Relaxed crystal structures

SmSc(BO3)2 (R-3), relaxed in r2SCAN:
{"group": "R-3", "cell": {"a": 4.915, "c": 16.199}, "sites": [["Sm", "3a", 0, 0, 0], ["Sc", "3b", 0, 0, 0.5], ["B", "6c", 0, 0, 0.2432], ["O", "18f", 0.0297, 0.2936, 0.245]]}

KSb(BO3)2 (R-3), relaxed in r2SCAN:
{"group": "R-3", "cell": {"a": 4.886, "c": 18.252}, "sites": [["K", "3a", 0, 0, 0], ["Sb", "3b", 0, 0, 0.5], ["B", "6c", 0, 0, 0.2261], ["O", "18f", 0.0528, 0.3036, 0.2296]]}

RbTa(BO3)2 (R-3), relaxed in r2SCAN:
{"group": "R-3", "cell": {"a": 5.134, "c": 17.329}, "sites": [["Rb", "3a", 0, 0, 0], ["Ta", "3b", 0, 0, 0.5], ["B", "6c", 0, 0, 0.2319], ["O", "18f", 0.139, 0.307, 0.2331]]}
